Relaxed surfaces of Zn24S23 (Cm)

Miller indices refer to the conventional cell with roughly a = 16.5 Å, b = 11.4 Å, c = 12.6 Å, beta = 128.5°. A slab's termination, or an adsorbate's site, needn't be the most stable one. Unless it was free, the lattice is the bulk crystal's, which may come from another functional.

A (010) slab (46 S and 48 Zn atoms), relaxed in r2SCAN with the first 31 atoms held:
94
Lattice="12.5047 0 0 -2.2372 12.8954 0 0 0 23.5081" pbc="T T F"
S 7 1.168 10.853
Zn 9.433 1.196 10.853
S 3.473 2.795 10.853
Zn 5.791 3.171 10.853
S 0.041 4.435 10.853
Zn 2.324 4.817 10.853
S 9.12 6.047 10.853
Zn -1.099 6.456 10.853
S 5.686 7.669 10.853
Zn 7.972 8.067 10.853
S 2.253 9.326 10.853
Zn 4.548 9.698 10.853
S -1.263 10.981 10.853
Zn 1.056 11.35 10.853
Zn 9.725 12.871 10.853
Zn 6.251 0.03 12.726
S 0.509 1.163 12.686
Zn 2.794 1.609 12.737
S 9.716 2.747 12.691
S 6.28 4.42 12.748
Zn 8.571 4.779 12.722
S -0.552 7.676 12.749
S 8.511 9.315 12.738
Zn 10.811 9.69 12.73
S 5.193 10.92 12.721
Zn 7.469 11.394 12.655
Zn -0.521 3.232 12.771
S 2.868 6.059 12.768
Zn 5.158 6.457 12.758
Zn 1.736 8.096 12.755
S 1.732 12.491 12.769
S 7.993 12.499 6.798
S 6.781 1.131 6.891
S 3.348 2.725 6.922
S -0.02 4.364 6.895
S 9.087 5.9 6.917
S 5.673 7.566 6.893
S 2.242 9.186 6.886
S -1.14 10.821 6.887
Zn 7.843 7.675 7.443
Zn 4.401 9.332 7.43
Zn 1.029 10.99 7.446
Zn 8.937 1.342 7.462
Zn 5.518 2.902 7.454
Zn 2.14 4.533 7.462
Zn 11.249 6.142 7.463
Zn 10.155 12.616 7.461
Zn 7.345 11.122 8.44
Zn 6.279 0.083 8.898
Zn 2.812 1.635 8.904
Zn -0.537 3.254 8.86
Zn 8.582 4.807 8.909
Zn 5.16 6.473 8.879
Zn 1.74 8.114 8.885
S 8.563 9.269 8.919
Zn -1.644 9.758 8.885
S 5.139 10.899 8.921
S 0.521 1.196 9.035
S 9.703 2.765 9.029
S 6.282 4.432 8.951
S 2.871 6.074 8.961
S -0.55 7.7 8.955
S 1.751 12.518 8.96
S 6.809 1.252 14.64
S 9.117 6.053 14.625
S -1.074 10.888 14.645
S 8.005 12.534 14.616
Zn 0.029 0.052 14.703
Zn 9.104 1.689 14.7
S 3.349 2.871 14.658
Zn 5.644 3.264 14.726
S 0.064 4.451 14.685
Zn -1.088 6.467 14.735
S 5.687 7.662 14.679
Zn 7.987 8.084 14.743
S 2.375 9.253 14.673
Zn 4.649 9.73 14.697
Zn 2.343 4.979 14.809
Zn 1.212 11.28 14.761
Zn 4.43 6.123 15.939
Zn 1.925 7.323 15.934
Zn 8.185 4.605 16.137
Zn 10.867 9.261 16.144
Zn 7.371 10.944 16.124
Zn 2.662 1.295 16.16
Zn 11.709 2.932 16.164
Zn 3.9 12.585 16.15
S 5.969 4.518 16.636
S -0.29 7.5 16.638
S 0.481 1.151 16.699
S 9.516 2.838 16.673
S 8.657 9.171 16.672
S 5.188 10.818 16.675
S 1.721 12.436 16.704

A (010) slab (46 S and 48 Zn atoms), relaxed in r2SCAN with the first 32 atoms held:
94
Lattice="12.5047 0 0 -2.2372 12.8954 0 0 0 23.4624" pbc="T T F"
Zn 2.335 4.947 10.691
S 5.642 7.611 10.722
S 2.345 9.195 10.727
Zn 0.025 0.009 10.794
S 6.819 1.228 10.785
Zn 9.107 1.648 10.791
S 3.378 2.868 10.774
Zn 5.677 3.243 10.765
S 0.059 4.472 10.757
S 9.103 6.044 10.804
Zn -1.12 6.478 10.762
Zn 7.928 8.057 10.773
Zn 4.613 9.68 10.807
S -1.091 10.867 10.783
Zn 1.2 11.227 10.758
S 8.001 12.507 10.804
Zn 6.251 0.03 12.701
S 0.509 1.163 12.74
Zn 2.794 1.609 12.69
S 9.716 2.747 12.735
Zn -0.521 3.232 12.655
S 6.28 4.42 12.679
Zn 8.571 4.779 12.705
S 2.868 6.059 12.659
Zn 5.158 6.457 12.668
S -0.552 7.676 12.678
Zn 1.736 8.096 12.671
S 8.511 9.315 12.689
Zn 10.811 9.69 12.697
S 5.193 10.92 12.706
S 1.732 12.491 12.658
Zn 7.469 11.394 12.771
S 6.782 1.185 6.842
S 9.1 5.968 6.839
S -1.134 10.782 6.832
S 5.568 7.484 6.893
S 2.264 9.046 6.909
S 7.96 12.433 6.862
S 3.36 3.16 7.034
S 0.307 4.613 7.018
Zn 8.954 1.331 7.403
Zn 5.548 2.961 7.411
Zn 11.257 6.168 7.409
Zn 7.753 7.673 7.423
Zn 4.422 9.333 7.433
Zn 1.031 10.862 7.437
Zn 10.14 12.575 7.391
Zn 2.397 5.08 7.981
Zn -0.473 3.317 8.75
Zn 6.257 0.056 8.799
Zn 2.862 1.713 8.755
Zn 8.545 4.897 8.815
Zn 4.812 6.394 8.817
Zn 1.906 7.761 8.83
Zn -1.644 9.694 8.808
Zn 7.448 11.306 8.814
S 0.585 1.239 8.88
S 9.718 2.879 8.886
S 6.239 4.517 8.923
S -0.461 7.686 8.916
S 8.555 9.252 8.871
S 5.155 10.906 8.887
S 1.731 12.518 8.851
S 6.91 1.238 14.546
S -1.132 10.965 14.54
Zn 9.277 1.313 14.633
S 3.421 2.804 14.591
S 0.021 4.459 14.575
Zn 2.314 4.859 14.648
S 9.102 6.071 14.612
S 5.718 7.687 14.582
S 2.347 9.327 14.577
Zn 1.174 11.345 14.648
Zn 9.946 12.842 14.645
Zn 5.727 3.246 14.654
Zn -1.114 6.504 14.663
Zn 7.996 8.161 14.708
Zn 4.661 9.765 14.713
Zn 7.53 11.528 15.482
Zn 2.619 1.226 16.039
Zn 11.793 2.885 16.029
Zn 8.402 4.415 16.025
Zn 5.006 6.127 16.071
Zn 1.583 7.778 16.059
Zn 10.682 9.409 16.051
Zn 3.887 12.616 16.053
S 8.494 9.608 16.428
S 5.441 11.061 16.445
S 0.434 1.036 16.569
S 9.635 2.598 16.554
S 6.237 4.335 16.63
S 2.826 5.985 16.601
S -0.589 7.632 16.62
S 1.729 12.416 16.623

A (001) slab (46 S and 48 Zn atoms), relaxed in r2SCAN with the first 52 atoms held:
94
Lattice="10.0126 0 0 -3.5559 9.3599 0 0 0 33.0964" pbc="T T F"
S 2.122 5.443 11.664
S -0.015 2.313 11.869
S 4.289 8.553 11.869
Zn 0.005 4.624 12.131
Zn 2.136 7.714 12.131
Zn 7.867 1.48 12.264
S 3.543 2.136 13.066
S 5.718 5.29 13.066
S -2.143 8.385 13.077
Zn 3.549 4.459 13.248
Zn 1.377 1.321 13.438
Zn 5.71 7.604 13.438
S -0.718 5.099 14.279
S 1.435 8.22 14.279
S 7.197 1.942 14.458
Zn 5.017 1.171 14.581
Zn 7.144 4.254 14.581
Zn -0.707 7.395 14.611
S 2.86 4.934 15.445
S 0.637 1.794 15.599
S 5.006 8.127 15.599
Zn 0.722 4.098 15.807
Zn 2.882 7.23 15.807
Zn 8.462 1.07 16.344
S 4.332 1.649 16.753
S 6.454 4.724 16.753
S -1.424 7.889 16.762
Zn 4.276 3.957 17.009
Zn 2.158 0.842 17.071
Zn 6.436 7.043 17.071
S -0.017 4.591 17.961
S 2.159 7.745 17.961
Zn 5.842 0.687 18.237
Zn 7.889 3.655 18.237
Zn -0.008 6.912 18.31
Zn 8.973 0.717 19.083
S 1.306 1.327 19.165
S 3.552 4.456 19.163
S 5.68 7.668 19.165
Zn 1.419 3.613 19.506
Zn 3.583 6.75 19.506
S 4.991 1.174 20.348
S 7.132 4.278 20.348
S -0.721 7.404 20.467
Zn 2.793 0.362 20.676
Zn 4.981 3.471 20.704
Zn 7.11 6.62 20.676
S 8.534 1.02 21.447
S 0.688 4.13 21.651
S 2.84 7.25 21.651
Zn 6.416 0.201 21.913
Zn 8.548 3.291 21.913
S 5.765 2.93 6.699
S -2.091 6.079 6.728
S 0.031 9.156 6.728
Zn 3.928 1.918 7.438
Zn 6.059 5.007 7.438
Zn -1.794 8.145 7.58
S -0.634 2.748 7.939
S 3.663 8.976 7.939
Zn 7.234 1.916 8.271
Zn -1.151 4.852 8.395
Zn 1.512 8.712 8.395
S 2.826 2.56 9.331
S 5.067 5.809 9.331
S -2.905 8.911 9.39
Zn 0.556 1.88 9.664
Zn 4.897 8.172 9.664
Zn 3.238 4.673 9.878
S -1.401 5.613 10.547
S 0.712 8.676 10.547
S 6.476 2.439 10.57
Zn -1.479 7.927 10.93
Zn 4.331 1.621 10.956
Zn 6.48 4.736 10.956
Zn 0.727 6.405 21.976
S 2.098 0.831 22.818
S 6.425 7.103 22.818
S 4.27 3.961 22.854
Zn 9.929 0.058 23.103
Zn 2.117 3.1 23.261
Zn 4.311 6.28 23.261
Zn 5.942 2.808 23.949
S 5.489 0.622 24.096
S 7.825 4.008 24.096
S 0.222 6.754 24.138
Zn -2.123 6.877 24.692
Zn -0.726 8.902 24.692
Zn -0.568 2.75 25.054
Zn 3.684 8.915 25.054
Zn 1.852 5.629 25.199
S 9.255 0.523 25.27
S 1.552 3.425 25.48
S 3.806 6.693 25.48

A (31-2) slab (69 S and 72 Zn atoms), relaxed in r2SCAN with the first 54 atoms held:
141
Lattice="11.3238 0 0 -3.0897 17.0601 0 0 0 27.9391" pbc="T T F"
Zn 0.653 6.139 11.328
S 7.546 6.454 11.33
Zn 5.646 7.77 11.478
Zn -0.155 9.268 11.716
S 6.329 9.979 11.724
Zn 4.434 11.316 11.896
S 0.068 11.67 11.938
Zn -1.818 13.035 12.072
S 5.043 13.544 12.107
Zn 3.148 14.883 12.257
S -1.238 15.292 12.315
Zn 8.191 16.646 12.416
S 6.899 0.027 12.577
Zn 4.992 1.356 12.683
S 0.669 1.779 12.737
Zn 10.094 3.114 12.876
S 5.642 3.581 12.913
Zn 3.761 4.926 13.044
Zn 2.186 8.438 13.026
S -0.622 5.368 13.11
S 4.249 7.185 13.233
Zn 8.799 6.703 13.273
S 9.546 8.885 13.473
Zn 7.629 10.203 13.633
S 3.114 10.589 13.652
Zn 1.309 12.017 13.869
S 8.202 12.439 13.902
Zn 6.305 13.773 14.04
S 1.934 14.257 14.136
Zn 0.022 15.578 14.246
S 6.892 16.009 14.287
Zn 8.078 0.257 14.569
S 3.891 0.67 14.602
Zn 1.964 1.993 14.685
S 8.779 2.467 14.708
Zn 6.889 3.82 14.862
S 2.522 4.237 14.888
Zn 0.638 5.59 15.051
S 7.48 6.058 15.075
Zn 5.548 7.395 15.177
S 1.273 7.811 15.183
Zn -0.617 9.111 15.471
S 6.301 9.582 15.461
Zn 4.374 10.888 15.589
S 0.027 11.342 15.698
Zn -1.866 12.676 15.842
S 4.999 13.153 15.861
Zn 3.178 14.586 16.074
S -1.253 14.901 16.076
Zn 8.171 16.217 16.223
Zn 5.459 0.655 16.461
S 0.62 1.366 16.47
Zn 10.048 2.703 16.641
S 5.683 3.057 16.684
S 3.975 1.535 6.699
S 8.897 3.438 6.956
S 2.61 5.164 7.126
Zn 2.421 2.919 7.336
S 7.726 6.961 7.387
S 1.295 8.676 7.513
Zn 7.771 1.752 7.613
Zn 7.224 4.83 7.733
S 6.518 10.454 7.819
Zn 0.983 6.475 7.898
S 0.125 12.215 7.988
Zn 6.071 8.284 8.102
S 5.236 13.976 8.135
Zn -0.303 10.045 8.337
S -1.1 15.735 8.353
Zn 4.86 11.786 8.496
Zn 4.765 1.684 8.746
Zn -1.523 13.561 8.702
S 0.685 2.248 8.827
S 6.782 0.339 8.889
Zn 3.492 15.085 8.872
Zn 10.112 3.566 9.014
Zn 0.371 0.006 9.054
S 5.681 3.941 9.127
Zn 3.767 5.291 9.115
Zn 2.707 8.99 9.232
S -0.604 5.793 9.36
Zn 8.806 7.126 9.449
S 4.427 7.524 9.473
S 9.567 9.274 9.865
Zn 7.633 10.591 9.877
S 3.189 11.111 9.889
Zn 1.204 12.38 10.037
S 8.21 12.839 10.136
Zn 6.307 14.168 10.225
S 1.864 14.618 10.329
Zn -0.049 16.009 10.414
S 6.938 16.419 10.458
S 3.716 1.153 10.74
Zn 8.171 0.731 10.798
Zn 1.843 2.542 10.889
S 8.839 2.928 10.88
Zn 6.895 4.243 11.109
S 2.519 4.762 11.052
Zn 3.813 4.431 16.813
S -0.655 4.924 16.846
Zn 8.751 6.292 17.033
S 4.449 6.665 17.091
Zn 2.559 8.002 17.094
S 9.446 8.478 17.263
Zn 7.531 9.722 17.488
S 3.126 10.24 17.456
S 8.142 12.006 17.638
Zn 1.128 11.433 17.788
S 1.847 13.754 17.836
Zn 6.266 13.336 17.885
Zn 4.754 16.894 17.892
S 6.777 15.609 17.953
Zn -0.031 15.113 18.124
S 3.798 0.261 18.177
S 8.743 2.001 18.401
Zn 1.887 1.59 18.471
Zn 6.937 3.439 18.696
S 2.522 3.841 18.667
Zn 0.551 5.16 18.845
S 7.603 5.636 18.93
S 1.17 7.448 18.891
Zn 4.756 10.658 19.001
Zn 5.772 7.028 19.072
Zn -1.61 12.406 19.258
S 6.384 9.196 19.41
Zn 3.463 14.181 19.366
Zn 8.389 16.022 19.526
Zn -1.055 8.683 19.594
S -0.077 10.834 19.662
Zn 5.335 0.688 19.78
S 5.108 12.725 19.792
Zn 10.347 2.53 19.975
S -1.3 14.524 19.953
S 3.916 16.277 19.996
Zn 4.182 4.162 20.206
Zn 2.793 6.967 20.178
S 0.65 0.997 20.331
Zn 9.447 6.544 20.287
S 5.801 2.707 20.614
S -0.597 4.606 20.741
S 4.59 6.247 21.041

A (110) slab (46 S and 48 Zn atoms), relaxed in r2SCAN with the first 48 atoms held:
94
Lattice="10.0126 0 0 3.6011 10.7359 0 0 0 30.913" pbc="T T F"
S 7.188 7.491 11.145
Zn 5.758 9.299 11.477
S 10.71 6.362 11.571
Zn 9.285 8.18 11.841
S 4.28 5.21 11.933
S 7.862 4.052 12.196
Zn 2.863 7.023 12.186
Zn 6.432 5.841 12.577
S 1.42 2.812 12.654
Zn 9.986 4.612 12.927
S 4.999 1.648 12.999
S 8.579 0.478 13.344
Zn 3.563 3.454 13.27
Zn 7.158 2.299 13.563
S 5.737 9.966 13.747
Zn 0.719 1.063 14.001
S 9.316 8.812 14.072
Zn 7.888 10.622 14.335
S 2.872 7.661 14.444
Zn 11.449 9.472 14.7
S 6.414 6.505 14.821
S 10.009 5.228 15.168
Zn 4.979 8.299 15.184
Zn 8.592 7.055 15.414
S 3.574 4.098 15.499
S 7.15 2.914 15.825
Zn 2.134 5.902 15.782
Zn 5.724 4.72 16.144
S 0.733 1.573 16.263
Zn 9.319 3.422 16.507
S 4.276 0.508 16.575
Zn 2.851 2.336 16.817
S 11.563 10.103 16.923
Zn 6.474 1.141 17.18
Zn 3.895 10.28 17.513
S 8.536 7.772 17.623
Zn 7.026 9.522 17.888
S 12.231 6.661 17.967
Zn 10.71 8.395 18.227
S 5.671 5.561 18.302
Zn 4.406 7.639 18.32
S 9.325 4.213 18.698
S 2.871 3.049 19.031
Zn 7.851 5.991 18.954
Zn 11.492 4.887 19.287
S 6.432 1.906 19.378
Zn 5.001 3.752 19.626
S 10.044 0.611 19.673
S 7.167 0.1 6.621
S 4.347 9.758 7.005
S 7.867 8.623 7.466
Zn 9.135 0.32 7.734
Zn 6.215 1.543 7.825
S 11.434 7.38 7.783
S 5.025 6.159 8.128
Zn 6.253 10.045 8.123
Zn 9.995 9.088 8.193
Zn 3.581 7.969 8.333
S 2.124 3.87 8.904
Zn 6.802 7.242 8.891
Zn 11.247 5.87 9.399
S 5.61 2.768 9.477
Zn 4.12 4.745 9.647
S 9.333 1.501 9.698
S 2.82 0.376 10.133
Zn 7.701 2.882 10.318
Zn 1.489 2.304 10.405
S 10.054 9.903 10.435
S 3.625 8.68 10.725
Zn 4.956 0.872 10.844
Zn 12.224 10.441 11.162
Zn 8.598 2.424 19.993
S 7.167 10.221 20.068
Zn 2.132 1.271 20.347
S 10.758 9.051 20.443
S 4.366 7.839 20.611
Zn 5.706 0.107 20.763
Zn 12.987 9.54 21.109
S 7.852 6.628 21.153
Zn 10.039 7.062 21.295
Zn 6.395 8.463 21.453
S 11.623 5.525 21.551
S 4.903 4.369 21.846
S 8.548 3.139 22.288
Zn 10.759 3.623 22.294
Zn 4.466 2.364 22.627
S 2.159 1.86 22.657
Zn 6.968 4.919 22.693
S 5.705 0.568 23.037
Zn 7.887 1.089 23.019
S 12.819 10.074 23.38
Zn 4.98 10.523 23.418
S 6.61 9.04 23.7
Zn 6.595 6.78 24.118
